Relaxed structures from a DFT study of the aqueous cleavage of the Si-Si bond of Si(OSiH3)(SiH3)2-SiH3 (a cluster model of silicon under its native oxide) by HF2⁻; 3 further explicit waters

They can include metastable forms and fragments. Learned potentials proposed many of the starting structures.

The reactants' complex (2 F, 19 H, 4 O and 5 Si atoms, charge -1, singlet), relaxed in B3LYP-D4 in a continuum of water:
30
pbc="F F F"
Si 0.439 -0.233 2.386
O -0.168 -0.507 0.865
Si 0.119 -1.588 -0.389
Si 0.402 -3.756 0.488
Si 2.07 -0.986 -1.559
Si -1.729 -1.597 -1.841
F 0.403 3.88 1.989
F -1.84 3.491 1.798
O -2.094 1.464 0.098
O -0.383 2.319 -1.864
O 1.708 2.504 0.02
H 1.886 0.074 2.308
H -0.308 0.906 2.958
H 0.24 -1.45 3.21
H 1.562 -3.807 1.418
H -0.812 -4.199 1.224
H 0.652 -4.694 -0.638
H 1.875 0.252 -2.356
H 3.204 -0.782 -0.62
H 2.413 -2.098 -2.486
H -1.818 -0.343 -2.632
H -1.556 -2.738 -2.778
H -2.994 -1.784 -1.083
H -0.699 3.694 1.903
H -2.039 2.209 0.746
H -1.501 0.779 0.459
H -0.253 1.578 -2.474
H -1.061 1.997 -1.217
H 1.26 2.993 0.743
H 1.022 2.422 -0.678

The products' complex (2 F, 19 H, 4 O and 5 Si atoms, charge -1, singlet), relaxed in B3LYP-D4 in a continuum of water:
30
pbc="F F F"
Si -1.342 0.731 2.394
O -0.309 0.172 1.228
Si 1.304 0.595 0.907
Si 1.726 2.292 -0.67
Si 2.967 -0.583 2.088
Si -2.233 1.118 -1.474
F 1.235 1.869 2.145
F 1.381 -0.68 -0.327
O -1.384 -2.726 -2.371
O -1.076 -2.375 0.331
O 0.992 -1.357 -2.964
H -1.626 2.177 2.255
H -0.824 0.454 3.756
H -2.607 -0.02 2.206
H 2.987 3.01 -0.317
H 0.643 3.318 -0.65
H 1.874 1.836 -2.08
H 2.573 -2.01 2.28
H 4.243 -0.603 1.314
H 3.293 -0.035 3.436
H -3.038 1.577 -2.635
H -2.24 2.176 -0.435
H -0.847 0.858 -1.919
H -0.76 -1.477 0.581
H -2.181 -2.255 -2.656
H -2.835 -0.12 -0.927
H -1.334 -2.576 -1.393
H -1.91 -2.486 0.811
H 0.143 -1.841 -2.859
H 1.181 -1.04 -2.059

An intermediate (2 F, 19 H, 4 O and 5 Si atoms, charge -1, singlet), relaxed in B3LYP-D4 in a continuum of water:
30
pbc="F F F"
Si -0.209 2.821 -0.63
O -0.893 1.457 0.031
Si -1.976 0.272 -0.372
Si -1.294 -1.855 0.364
Si -2.693 0.463 -2.609
Si 1.327 -0.618 -2.13
F -3.292 0.646 0.548
F 3.034 -2.004 1.918
O 0.891 -1.445 3.554
O 2.822 0.051 0.741
O 0.842 1.037 2.317
H 0.667 3.41 0.405
H 0.576 2.467 -1.832
H -1.284 3.773 -0.999
H 0.169 -1.929 0.578
H -1.987 -2.207 1.633
H -1.691 -2.843 -0.673
H -2.617 -0.856 -3.285
H -4.105 0.936 -2.659
H -1.85 1.445 -3.338
H 1.339 0.047 -3.505
H 1.235 -2.06 -2.63
H -0.183 -0.456 -1.889
H 2.959 -1.096 1.36
H 1.674 -1.752 3.046
H 1.195 -1.389 4.473
H 2.422 -0.121 -0.178
H 2.107 0.512 1.261
H 0.724 0.184 2.798
H 0.091 1.108 1.7
